Relaxed structures from a DFT study of an adlayer of CH2CHCH2 on Si-terminated CoSi2(111)

They can include metastable forms and reference structures, such as a clean host or a free molecule. Learned potentials proposed many of the starting structures, and made any amorphous part.

A slab (C12Co36H20Si72), relaxed in rev-vdW-DF2 with the first 54 atoms held:
140
Lattice="11.3475 0 0 -5.6737 9.8272 0 0 0 30" pbc="T T F"
Si 0 2.184 6
Si 3.783 2.184 6
Si 7.565 2.184 6
Si -1.891 5.46 6
Si 1.891 5.46 6
Si 5.674 5.46 6
Si -3.782 8.735 6
Si 0 8.735 6
Si 3.783 8.735 6
Co 1.891 1.092 6.772
Co 5.674 1.092 6.772
Co 9.456 1.092 6.772
Co 0 4.368 6.772
Co 3.783 4.368 6.772
Co 7.565 4.368 6.772
Co -1.891 7.643 6.772
Co 1.891 7.643 6.772
Co 5.674 7.643 6.772
Si 0 0 7.544
Si 3.783 0 7.544
Si 7.565 0 7.544
Si -1.891 3.276 7.544
Si 1.891 3.276 7.544
Si 5.674 3.276 7.544
Si -3.783 6.552 7.544
Si 0 6.552 7.544
Si 3.783 6.552 7.544
Si 1.891 1.092 9.088
Si 5.674 1.092 9.088
Si 9.456 1.092 9.088
Si 0 4.368 9.088
Si 3.783 4.368 9.088
Si 7.565 4.368 9.088
Si -1.891 7.643 9.088
Si 1.891 7.643 9.088
Si 5.674 7.643 9.088
Co 0 0 9.861
Co 3.783 0 9.861
Co 7.565 0 9.861
Co -1.891 3.276 9.861
Co 1.891 3.276 9.861
Co 5.674 3.276 9.861
Co -3.783 6.552 9.861
Co 0 6.552 9.861
Co 3.783 6.552 9.861
Si 0 2.184 10.633
Si 3.783 2.184 10.633
Si 7.565 2.184 10.633
Si -1.891 5.46 10.633
Si 1.891 5.46 10.633
Si 5.674 5.46 10.633
Si -3.782 8.735 10.633
Si 0 8.735 10.633
Si 3.783 8.735 10.633
Si 3.816 0.021 12.191
Si 7.58 0.003 12.172
Si 5.701 3.247 12.174
Si 1.9 3.262 12.166
Si 9.454 3.27 12.168
Si 7.563 6.527 12.162
Si 0.037 6.558 12.168
Si 3.793 6.566 12.181
Si -5.652 9.81 12.157
Co -1.875 5.481 12.948
Co -3.758 8.708 12.91
Co -0.02 2.151 12.961
Co 3.794 2.227 12.995
Co 7.591 2.163 13.001
Co 1.934 5.439 13.001
Co 5.652 5.427 12.958
Co 0.027 8.739 12.955
Co 3.804 8.777 12.982
Si 1.899 1.073 13.603
Si 0.001 4.356 13.553
Si 7.575 4.366 13.617
Si 5.689 7.634 13.617
Si 1.909 7.653 13.648
Si 5.678 1.094 13.727
Si -1.865 7.662 13.704
Si 9.451 1.095 13.795
Si 3.798 4.372 13.816
Si -3.738 8.695 15.21
Si -0.037 2.124 15.257
Si 7.563 2.12 15.326
Si 3.821 2.288 15.326
Si 1.954 5.426 15.327
Si 5.666 5.433 15.272
Si -1.881 5.598 15.261
Si 0.046 8.748 15.284
Si 3.82 8.841 15.311
Co 1.908 1.123 15.845
Co -0.022 4.373 15.772
Co 7.613 4.388 15.859
Co 1.952 7.645 15.909
Co 5.694 7.633 15.866
Co 5.636 1.093 16.072
Co -1.846 7.728 16.108
Co 9.478 1.094 16.383
Co 3.813 4.381 16.368
Si 3.715 0.075 16.487
Si -1.879 3.342 16.476
Si 3.834 6.634 16.562
Si 1.759 3.23 16.658
Si 5.825 3.307 16.744
Si 0.072 6.524 16.671
Si 7.534 6.535 16.696
Si -5.501 9.741 16.681
Si 1.847 9.738 16.807
C 5.691 1.192 18.203
C -1.813 7.362 18.209
C 9.807 2.113 18.251
C 3.305 3.895 18.341
C 3.858 5.23 18.327
C 9.919 0.666 18.37
H -0.592 2.638 18.439
C 6.669 0.076 18.535
C 6.175 2.609 18.49
C 1.848 3.609 18.532
C -0.604 6.46 18.466
C -3.204 6.801 18.502
C 11.262 0.025 18.564
H 7.266 2.627 18.594
H 4.702 1.032 18.669
H 3.95 3.08 18.66
H 4.885 5.347 18.695
H -0.897 5.431 18.729
H 3.176 5.994 18.737
H -1.671 8.331 18.703
H 0.474 8.948 18.696
H 9.088 0.144 18.845
H 8.983 2.552 18.827
H 1.254 4.489 18.814
H -3.845 7.548 18.996
H 5.527 8.864 19.037
H 0.651 0.653 19.084
H -3.198 5.878 19.106
H 1.651 2.767 19.208
H 0.072 6.838 19.251
H 7.281 0.28 19.433
H 5.751 3.089 19.388

A slab (C15Co36H25Si72), relaxed in rev-vdW-DF2 with the first 54 atoms held:
148
Lattice="11.3475 0 0 -5.6737 9.8272 0 0 0 30" pbc="T T F"
Si 0 2.184 6
Si 3.783 2.184 6
Si 7.565 2.184 6
Si -1.891 5.46 6
Si 1.891 5.46 6
Si 5.674 5.46 6
Si -3.782 8.735 6
Si 0 8.735 6
Si 3.783 8.735 6
Co 1.891 1.092 6.772
Co 5.674 1.092 6.772
Co 9.456 1.092 6.772
Co 0 4.368 6.772
Co 3.783 4.368 6.772
Co 7.565 4.368 6.772
Co -1.891 7.643 6.772
Co 1.891 7.643 6.772
Co 5.674 7.643 6.772
Si 0 0 7.544
Si 3.783 0 7.544
Si 7.565 0 7.544
Si -1.891 3.276 7.544
Si 1.891 3.276 7.544
Si 5.674 3.276 7.544
Si -3.783 6.552 7.544
Si 0 6.552 7.544
Si 3.783 6.552 7.544
Si 1.891 1.092 9.088
Si 5.674 1.092 9.088
Si 9.456 1.092 9.088
Si 0 4.368 9.088
Si 3.783 4.368 9.088
Si 7.565 4.368 9.088
Si -1.891 7.643 9.088
Si 1.891 7.643 9.088
Si 5.674 7.643 9.088
Co 0 0 9.861
Co 3.783 0 9.861
Co 7.565 0 9.861
Co -1.891 3.276 9.861
Co 1.891 3.276 9.861
Co 5.674 3.276 9.861
Co -3.783 6.552 9.861
Co 0 6.552 9.861
Co 3.783 6.552 9.861
Si 0 2.184 10.633
Si 3.783 2.184 10.633
Si 7.565 2.184 10.633
Si -1.891 5.46 10.633
Si 1.891 5.46 10.633
Si 5.674 5.46 10.633
Si -3.782 8.735 10.633
Si 0 8.735 10.633
Si 3.783 8.735 10.633
Si -1.866 3.247 12.141
Si 1.889 3.26 12.146
Si 5.7 3.263 12.132
Si -3.756 6.598 12.131
Si 0.019 6.594 12.146
Si 3.779 6.565 12.123
Si 0.011 0.039 12.161
Si 3.81 0.02 12.153
Si 7.564 0.028 12.162
Co 3.77 8.758 12.927
Co 3.798 2.211 13.03
Co -1.873 5.501 12.97
Co 1.898 5.499 13
Co 5.687 5.518 12.952
Co -3.75 8.789 13.028
Co -0.011 2.187 13.101
Co 7.602 2.194 13.071
Co 0.005 8.765 13.079
Si 7.579 4.404 13.447
Si 0.017 4.386 13.498
Si 3.789 4.392 13.475
Si 5.668 7.699 13.48
Si 1.908 1.113 13.61
Si 5.685 1.11 13.604
Si -1.888 7.646 13.608
Si 1.906 7.658 13.59
Si 9.46 1.019 13.716
Si 5.687 4.703 15.118
Si -1.831 4.715 15.193
Si 1.966 4.697 15.279
Si -3.777 7.944 15.3
Si -0.031 7.939 15.345
Si 3.781 8.146 15.274
Si 0.005 1.399 15.4
Si 3.794 1.376 15.365
Si 7.57 1.427 15.388
Co 3.828 3.558 15.539
Co 7.622 3.604 15.501
Co 5.642 6.905 15.535
Co 0.075 3.588 15.582
Co 1.898 0.276 15.715
Co 5.7 0.299 15.717
Co -1.943 6.822 15.747
Co 1.942 6.864 15.723
Co 9.437 0.449 16.138
Si 5.713 2.63 16.58
Si 9.494 2.731 16.597
Si 0.021 5.723 16.568
Si 3.926 5.723 16.614
Si 5.708 8.981 16.65
Si 1.933 2.51 16.651
Si 7.292 5.592 16.724
Si -1.89 9.007 16.727
Si 1.853 8.997 16.698
C 9.374 0.077 18.204
C 6.035 3.369 18.333
C 6.178 4.918 18.33
C 4.782 5.602 18.362
C 5.078 9.304 18.44
C 2.395 2.716 18.541
C 2.462 9.062 18.502
H 3.295 2.081 18.599
C -1.591 3.36 18.573
H 2.754 3.758 18.57
C -0.113 5.432 18.567
H -4.003 7.837 18.581
H -0.393 8.768 18.639
C -1.463 9.043 18.612
H 9.275 1.043 18.702
H 6.955 2.892 18.706
C -1.366 4.755 18.724
H 4.888 6.641 18.704
H -0.741 2.714 18.823
H 0.795 4.867 18.796
H 0.088 0.226 18.87
H 4.21 0.281 18.918
H -2.239 5.401 18.857
H 2.686 8.053 18.886
H 8.821 3.023 19.039
H 5.231 3.088 19.038
H -0.095 6.445 18.989
H 4.149 5.093 19.113
H 5.072 8.435 19.118
H 1.768 9.565 19.195
H 6.714 5.209 19.252
C -3.429 7.717 19.503
C -2.205 8.234 19.63
C 1.519 2.464 19.716
H 0.84 3.273 20
H 2.185 0.525 20.299
H -3.909 7.176 20.321
C 1.531 1.375 20.496
H -1.679 8.086 20.584
H 0.867 1.296 21.359

A slab (C15Co36H25Si72), relaxed in rev-vdW-DF2 with the first 54 atoms held:
148
Lattice="11.3475 0 0 -5.6737 9.8272 0 0 0 30" pbc="T T F"
Si 0 2.184 6
Si 3.783 2.184 6
Si 7.565 2.184 6
Si -1.891 5.46 6
Si 1.891 5.46 6
Si 5.674 5.46 6
Si -3.782 8.735 6
Si 0 8.735 6
Si 3.783 8.735 6
Co 1.891 1.092 6.772
Co 5.674 1.092 6.772
Co 9.456 1.092 6.772
Co 0 4.368 6.772
Co 3.783 4.368 6.772
Co 7.565 4.368 6.772
Co -1.891 7.643 6.772
Co 1.891 7.643 6.772
Co 5.674 7.643 6.772
Si 0 0 7.544
Si 3.783 0 7.544
Si 7.565 0 7.544
Si -1.891 3.276 7.544
Si 1.891 3.276 7.544
Si 5.674 3.276 7.544
Si -3.783 6.552 7.544
Si 0 6.552 7.544
Si 3.783 6.552 7.544
Si 1.891 1.092 9.088
Si 5.674 1.092 9.088
Si 9.456 1.092 9.088
Si 0 4.368 9.088
Si 3.783 4.368 9.088
Si 7.565 4.368 9.088
Si -1.891 7.643 9.088
Si 1.891 7.643 9.088
Si 5.674 7.643 9.088
Co 0 0 9.861
Co 3.783 0 9.861
Co 7.565 0 9.861
Co -1.891 3.276 9.861
Co 1.891 3.276 9.861
Co 5.674 3.276 9.861
Co -3.783 6.552 9.861
Co 0 6.552 9.861
Co 3.783 6.552 9.861
Si 0 2.184 10.633
Si 3.783 2.184 10.633
Si 7.565 2.184 10.633
Si -1.891 5.46 10.633
Si 1.891 5.46 10.633
Si 5.674 5.46 10.633
Si -3.782 8.735 10.633
Si 0 8.735 10.633
Si 3.783 8.735 10.633
Si -1.868 3.246 12.141
Si 1.89 3.26 12.145
Si 5.702 3.264 12.133
Si -3.755 6.598 12.131
Si 0.019 6.594 12.146
Si 3.779 6.565 12.122
Si 0.009 0.039 12.16
Si 3.81 0.019 12.153
Si 7.562 0.03 12.164
Co 3.768 8.759 12.923
Co 3.801 2.211 13.029
Co -1.872 5.499 12.97
Co 1.899 5.498 12.998
Co 5.688 5.519 12.952
Co -3.751 8.788 13.03
Co -0.014 2.185 13.1
Co 7.601 2.195 13.076
Co 0.005 8.765 13.081
Si 0.018 4.385 13.496
Si 3.792 4.393 13.474
Si 7.579 4.404 13.452
Si 5.666 7.701 13.48
Si 1.906 1.114 13.601
Si 5.687 1.109 13.611
Si -1.889 7.644 13.609
Si 1.907 7.656 13.588
Si 9.456 1.016 13.723
Si 5.695 4.711 15.121
Si -1.82 4.711 15.195
Si 3.792 1.378 15.35
Si 1.971 4.695 15.276
Si -3.778 7.941 15.307
Si -0.028 7.933 15.346
Si 3.774 8.158 15.272
Si -0.008 1.397 15.402
Si 7.563 1.437 15.397
Co 3.837 3.561 15.537
Co 7.629 3.615 15.512
Co 5.63 6.913 15.535
Co 0.083 3.584 15.578
Co 1.889 0.276 15.698
Co 5.695 0.296 15.732
Co -1.942 6.818 15.746
Co 1.944 6.862 15.719
Co 9.422 0.452 16.15
Si 1.947 2.502 16.63
Si 5.716 2.642 16.591
Si 9.505 2.733 16.611
Si 0.027 5.716 16.573
Si 3.923 5.72 16.614
Si 7.286 5.619 16.732
Si -1.89 9.016 16.696
Si 1.841 8.991 16.706
Si 5.705 8.983 16.652
C 9.342 0.058 18.21
C 6.065 3.39 18.341
C 6.176 4.942 18.337
C 4.762 5.59 18.365
C 5.056 9.303 18.442
H 3.449 2.396 18.484
C 2.389 2.705 18.518
C 2.439 9.03 18.511
C -1.57 3.351 18.582
C -0.122 5.427 18.572
C -1.773 9.043 18.619
H 9.235 1.023 18.711
H 7.005 2.931 18.683
H 2.404 3.787 18.727
C -1.375 4.752 18.716
H 4.836 6.621 18.738
H 0.77 4.848 18.827
H -2.257 5.389 18.829
H 0.036 0.249 18.871
H 3.873 0.289 18.885
H -0.699 2.738 18.851
H 2.672 8.019 18.881
H -3.873 8.456 18.94
H -0.774 8.678 18.915
H -0.101 6.444 18.985
H 8.853 2.998 19.057
H 5.294 3.093 19.076
H 4.129 5.039 19.085
H 5.07 8.435 19.124
H 1.741 9.52 19.208
H 6.705 5.25 19.258
C -2.858 8.298 19.322
H 1.8 0.863 19.551
C 1.713 1.952 19.604
C -2.697 7.469 20.36
C 1.069 2.477 20.654
H 0.967 3.557 20.791
H -3.548 6.966 20.823
H -1.712 7.275 20.795
H 0.623 1.839 21.419

A slab (C15Co36H25Si72), relaxed in rev-vdW-DF2 with the first 54 atoms held:
148
Lattice="11.3475 0 0 -5.6737 9.8272 0 0 0 30" pbc="T T F"
Si 0 2.184 6
Si 3.783 2.184 6
Si 7.565 2.184 6
Si -1.891 5.46 6
Si 1.891 5.46 6
Si 5.674 5.46 6
Si -3.782 8.735 6
Si 0 8.735 6
Si 3.783 8.735 6
Co 1.891 1.092 6.772
Co 5.674 1.092 6.772
Co 9.456 1.092 6.772
Co 0 4.368 6.772
Co 3.783 4.368 6.772
Co 7.565 4.368 6.772
Co -1.891 7.643 6.772
Co 1.891 7.643 6.772
Co 5.674 7.643 6.772
Si 0 0 7.544
Si 3.783 0 7.544
Si 7.565 0 7.544
Si -1.891 3.276 7.544
Si 1.891 3.276 7.544
Si 5.674 3.276 7.544
Si -3.783 6.552 7.544
Si 0 6.552 7.544
Si 3.783 6.552 7.544
Si 1.891 1.092 9.088
Si 5.674 1.092 9.088
Si 9.456 1.092 9.088
Si 0 4.368 9.088
Si 3.783 4.368 9.088
Si 7.565 4.368 9.088
Si -1.891 7.643 9.088
Si 1.891 7.643 9.088
Si 5.674 7.643 9.088
Co 0 0 9.861
Co 3.783 0 9.861
Co 7.565 0 9.861
Co -1.891 3.276 9.861
Co 1.891 3.276 9.861
Co 5.674 3.276 9.861
Co -3.783 6.552 9.861
Co 0 6.552 9.861
Co 3.783 6.552 9.861
Si 0 2.184 10.633
Si 3.783 2.184 10.633
Si 7.565 2.184 10.633
Si -1.891 5.46 10.633
Si 1.891 5.46 10.633
Si 5.674 5.46 10.633
Si -3.782 8.735 10.633
Si 0 8.735 10.633
Si 3.783 8.735 10.633
Si 0.009 0.005 12.145
Si -1.868 3.326 12.136
Si 1.92 3.296 12.136
Si 5.676 3.324 12.148
Si -1.86 9.816 12.135
Si 1.896 9.825 12.138
Si -3.781 6.557 12.152
Si 0.038 6.574 12.157
Si 3.787 6.559 12.161
Co 3.796 2.209 12.93
Co 0.023 2.239 12.98
Co 7.579 2.248 12.974
Co -1.871 5.512 13.034
Co 1.923 5.46 12.977
Co -3.765 8.765 13.014
Co 3.761 8.755 13.046
Co 5.659 5.486 13.072
Co 0.038 8.766 13.067
Si 1.925 1.118 13.508
Si 5.672 1.135 13.497
Si 9.47 1.132 13.469
Si 5.677 7.669 13.534
Si 0.029 4.402 13.557
Si 7.569 4.404 13.564
Si -1.867 7.669 13.561
Si 3.769 4.327 13.681
Si 1.88 7.582 13.686
Si 0.051 1.472 15.178
Si 7.596 1.476 15.171
Si 3.788 1.611 15.251
Si -1.878 4.695 15.291
Si 5.676 4.721 15.347
Si 1.912 4.937 15.337
Si -3.732 7.959 15.274
Si 3.735 8.007 15.29
Si -0.026 8.051 15.353
Co 1.936 0.326 15.631
Co 5.668 0.409 15.605
Co 9.513 0.356 15.56
Co 5.667 6.92 15.635
Co 0.061 3.634 15.676
Co 7.581 3.601 15.668
Co -1.862 6.851 15.67
Co 3.736 3.754 16.045
Co 1.839 7.114 16.105
Si 5.707 9.116 16.387
Si 9.498 2.495 16.518
Si 1.86 2.481 16.616
Si 5.718 2.502 16.611
Si 7.563 5.788 16.618
Si -1.882 9.109 16.618
Si 1.927 9.371 16.621
Si -0.036 5.772 16.687
Si 3.835 5.948 16.709
C 3.711 3.361 18.128
C 1.773 6.87 18.167
C 2.489 2.492 18.411
C 5.108 2.812 18.403
C 3.247 6.578 18.44
C 9.591 2.08 18.524
C 0.718 5.805 18.452
C 7.276 5.99 18.507
C -1.632 9.095 18.53
C 7.89 0.198 18.588
H 10.434 1.383 18.614
H 3.583 4.317 18.629
H 1.145 4.81 18.646
H -4.075 7.088 18.633
H 3.81 7.518 18.576
H 4.568 0.22 18.716
C 8.283 1.564 18.724
H 6.254 5.646 18.742
H 1.447 7.792 18.659
H -0.895 8.3 18.743
H 2.735 1.482 18.754
H 5.744 3.601 18.835
H 7.501 2.308 18.891
H 2.994 9.311 18.893
H -1.576 3.064 18.971
H 5.132 1.951 19.091
H 1.805 2.94 19.15
H -3.751 9.414 19.116
H 1.244 9.812 19.055
H -2.021 5.622 19.197
H 3.431 5.959 19.339
H 0.053 6.066 19.292
C -3.068 5.387 19.42
C -2.801 8.984 19.461
C 8.004 4.613 20.477
C -2.757 8.418 20.671
H 6.975 4.367 20.755
H 8.794 4.208 21.111
H -1.841 7.964 21.059
H -3.639 8.368 21.311

A slab (C15Co36H25Si72), relaxed in rev-vdW-DF2 with the first 54 atoms held:
148
Lattice="11.3475 0 0 -5.6737 9.8272 0 0 0 30" pbc="T T F"
Si 0 2.184 6
Si 3.783 2.184 6
Si 7.565 2.184 6
Si -1.891 5.46 6
Si 1.891 5.46 6
Si 5.674 5.46 6
Si -3.782 8.735 6
Si 0 8.735 6
Si 3.783 8.735 6
Co 1.891 1.092 6.772
Co 5.674 1.092 6.772
Co 9.456 1.092 6.772
Co 0 4.368 6.772
Co 3.783 4.368 6.772
Co 7.565 4.368 6.772
Co -1.891 7.643 6.772
Co 1.891 7.643 6.772
Co 5.674 7.643 6.772
Si 0 0 7.544
Si 3.783 0 7.544
Si 7.565 0 7.544
Si -1.891 3.276 7.544
Si 1.891 3.276 7.544
Si 5.674 3.276 7.544
Si -3.783 6.552 7.544
Si 0 6.552 7.544
Si 3.783 6.552 7.544
Si 1.891 1.092 9.088
Si 5.674 1.092 9.088
Si 9.456 1.092 9.088
Si 0 4.368 9.088
Si 3.783 4.368 9.088
Si 7.565 4.368 9.088
Si -1.891 7.643 9.088
Si 1.891 7.643 9.088
Si 5.674 7.643 9.088
Co 0 0 9.861
Co 3.783 0 9.861
Co 7.565 0 9.861
Co -1.891 3.276 9.861
Co 1.891 3.276 9.861
Co 5.674 3.276 9.861
Co -3.783 6.552 9.861
Co 0 6.552 9.861
Co 3.783 6.552 9.861
Si 0 2.184 10.633
Si 3.783 2.184 10.633
Si 7.565 2.184 10.633
Si -1.891 5.46 10.633
Si 1.891 5.46 10.633
Si 5.674 5.46 10.633
Si -3.782 8.735 10.633
Si 0 8.735 10.633
Si 3.783 8.735 10.633
Si 0.014 0.024 12.144
Si 3.815 0.01 12.142
Si 7.558 0.01 12.149
Si -1.867 3.271 12.142
Si 1.898 3.278 12.139
Si 5.693 3.275 12.124
Si -3.748 6.588 12.129
Si 0.02 6.582 12.146
Si 3.777 6.573 12.131
Co 3.804 2.212 13.012
Co 7.577 2.196 13.038
Co -1.866 5.494 12.995
Co 1.894 5.49 13.025
Co 5.693 5.509 12.963
Co -3.746 8.779 13.019
Co 3.772 8.772 13.003
Co 0.005 2.197 13.055
Co 0.005 8.749 13.084
Si 0.021 4.377 13.546
Si 3.787 4.391 13.489
Si 7.587 4.396 13.469
Si 5.681 7.685 13.483
Si 1.917 1.109 13.552
Si 5.673 1.094 13.58
Si 9.458 1.08 13.595
Si -1.883 7.639 13.606
Si 1.896 7.642 13.603
Si 5.695 4.639 15.123
Si -1.848 4.697 15.221
Si 0.036 1.338 15.293
Si 7.537 1.342 15.296
Si 3.798 1.356 15.323
Si 1.935 4.641 15.318
Si -3.765 7.914 15.286
Si 3.794 7.94 15.287
Si -0.033 7.878 15.375
Co 3.829 3.525 15.536
Co 7.624 3.525 15.517
Co 5.691 6.823 15.513
Co 1.908 0.249 15.634
Co 0.027 3.521 15.649
Co 5.673 0.248 15.695
Co -1.947 6.793 15.74
Co 1.922 6.801 15.718
Co 9.453 0.281 15.835
Si 9.468 2.545 16.355
Si 1.945 2.45 16.609
Si 5.714 2.573 16.599
Si 3.94 5.662 16.62
Si 5.726 8.937 16.58
Si 1.857 8.955 16.642
Si 7.3 5.556 16.729
Si 0.017 5.681 16.682
Si -1.916 9.006 16.704
C 9.447 0.234 17.987
C 6.112 3.328 18.34
C 6.206 4.884 18.332
C 5.087 9.36 18.323
H 9.458 1.266 18.386
C 4.794 5.54 18.364
C 2.473 9.361 18.394
C 2.219 2.794 18.48
H 2.288 3.9 18.474
H -2.163 4.889 18.487
H 7.08 2.895 18.646
C -0.104 5.685 18.604
C -1.895 9.052 18.633
H 4.881 6.573 18.734
H 0.128 0.214 18.806
H 3.224 2.431 18.755
H 7.454 0.209 18.922
H -0.183 6.758 18.864
H -0.832 8.909 18.905
H 3.487 0.236 18.959
H -2.495 6.973 18.993
H 2.645 8.469 19.018
H 4.951 8.494 18.988
H 5.364 3.02 19.095
C -1.283 4.931 19.143
H 4.16 4.995 19.088
H 0.838 5.333 19.057
H 0.154 2.552 19.201
H 6.739 5.193 19.249
C -2.745 8.001 19.262
C 1.199 2.37 19.475
C -3.762 8.197 20.108
C -1.362 4.331 20.335
H -4.066 9.194 20.427
H 7.029 7.35 20.517
H 9.073 3.816 20.646
C 1.473 1.848 20.676
H 2.5 1.672 21.006
H -0.527 4.331 21.04
H 0.677 1.582 21.375

A slab (C18Co36H30Si72), relaxed in rev-vdW-DF2 with the first 54 atoms held:
156
Lattice="11.3475 0 0 -5.6737 9.8272 0 0 0 30" pbc="T T F"
Si 0 2.184 6
Si 3.783 2.184 6
Si 7.565 2.184 6
Si -1.891 5.46 6
Si 1.891 5.46 6
Si 5.674 5.46 6
Si -3.782 8.735 6
Si 0 8.735 6
Si 3.783 8.735 6
Co 1.891 1.092 6.772
Co 5.674 1.092 6.772
Co 9.456 1.092 6.772
Co 0 4.368 6.772
Co 3.783 4.368 6.772
Co 7.565 4.368 6.772
Co -1.891 7.643 6.772
Co 1.891 7.643 6.772
Co 5.674 7.643 6.772
Si 0 0 7.544
Si 3.783 0 7.544
Si 7.565 0 7.544
Si -1.891 3.276 7.544
Si 1.891 3.276 7.544
Si 5.674 3.276 7.544
Si -3.783 6.552 7.544
Si 0 6.552 7.544
Si 3.783 6.552 7.544
Si 1.891 1.092 9.088
Si 5.674 1.092 9.088
Si 9.456 1.092 9.088
Si 0 4.368 9.088
Si 3.783 4.368 9.088
Si 7.565 4.368 9.088
Si -1.891 7.643 9.088
Si 1.891 7.643 9.088
Si 5.674 7.643 9.088
Co 0 0 9.861
Co 3.783 0 9.861
Co 7.565 0 9.861
Co -1.891 3.276 9.861
Co 1.891 3.276 9.861
Co 5.674 3.276 9.861
Co -3.783 6.552 9.861
Co 0 6.552 9.861
Co 3.783 6.552 9.861
Si 0 2.184 10.633
Si 3.783 2.184 10.633
Si 7.565 2.184 10.633
Si -1.891 5.46 10.633
Si 1.891 5.46 10.633
Si 5.674 5.46 10.633
Si -3.782 8.735 10.633
Si 0 8.735 10.633
Si 3.783 8.735 10.633
Si 0.011 -0.001 12.138
Si -1.866 3.321 12.135
Si 1.919 3.3 12.138
Si 5.683 3.33 12.147
Si -1.861 9.81 12.132
Si 1.903 9.819 12.138
Si -3.78 6.563 12.152
Si 0.039 6.576 12.159
Si 3.792 6.562 12.163
Co 3.802 2.215 12.908
Co 0.024 2.235 12.99
Co 7.581 2.246 12.973
Co -1.872 5.509 13.03
Co 1.926 5.466 12.998
Co -3.765 8.765 13.022
Co 5.66 5.491 13.085
Co 0.034 8.762 13.066
Co 3.77 8.754 13.058
Si 1.926 1.118 13.487
Si 5.673 1.131 13.486
Si 9.475 1.127 13.468
Si 0.027 4.398 13.556
Si 7.569 4.404 13.559
Si -1.878 7.669 13.573
Si 5.686 7.675 13.559
Si 3.774 4.323 13.682
Si 1.888 7.6 13.681
Si 0.077 1.401 15.21
Si 7.608 1.441 15.158
Si 3.807 1.609 15.223
Si -1.884 4.662 15.276
Si 1.913 4.874 15.345
Si -3.748 7.959 15.332
Si -0.038 8.021 15.349
Si 3.764 7.986 15.329
Si 5.678 4.705 15.355
Co 9.523 0.326 15.541
Co 1.992 0.321 15.571
Co 5.668 0.383 15.592
Co 7.572 3.57 15.647
Co 5.677 6.889 15.648
Co 0.051 3.584 15.652
Co -1.869 6.818 15.661
Co 3.747 3.726 16.048
Co 1.83 7.059 16.062
Si 9.491 2.458 16.5
Si 1.865 2.451 16.594
Si 5.728 2.472 16.604
Si 7.575 5.747 16.634
Si 5.713 9.081 16.591
Si 1.934 9.331 16.592
Si -0.05 5.727 16.662
Si 3.836 5.919 16.712
Si -1.857 9.119 16.662
C 3.72 3.299 18.121
C 1.722 6.803 18.136
C 2.484 2.446 18.391
C 5.092 2.694 18.393
C 0.667 5.746 18.436
C 3.188 6.524 18.424
H -4.148 8.877 18.407
C 9.499 2.094 18.496
C 7.307 5.869 18.544
C -5.161 9.305 18.474
C 7.843 0.172 18.552
H 0.674 0.557 18.62
H 10.345 1.42 18.629
H 3.618 4.254 18.631
H 1.092 4.753 18.642
H 3.711 7.478 18.576
H -2.104 7.645 18.562
H 1.399 7.738 18.606
H -0.501 8.36 18.555
C -1.574 8.612 18.551
H 2.739 1.426 18.702
C 8.201 1.546 18.684
H 6.278 5.524 18.749
H 7.303 6.956 18.721
H 7.401 2.268 18.849
H -1.7 3.085 18.937
H 5.729 3.414 18.93
H 2.952 9.308 18.892
H 5.056 1.758 18.972
H 1.186 9.78 18.985
H 1.81 2.88 19.147
H -2.011 5.412 19.272
H 3.367 5.908 19.328
H -0.001 6.026 19.265
C 8.275 5.23 19.477
C 5.496 8.711 19.65
H 5.44 7.619 19.676
C -1.919 9.352 19.797
H -2.977 9.579 19.965
C 7.943 4.494 20.544
C 5.011 9.387 20.7
H 0.009 9.454 20.705
H 10.731 0.651 20.76
H 6.899 4.299 20.804
C -1.058 9.683 20.769
H 8.701 4.065 21.202
H 4.552 8.868 21.543
H 4.277 0.359 21.676
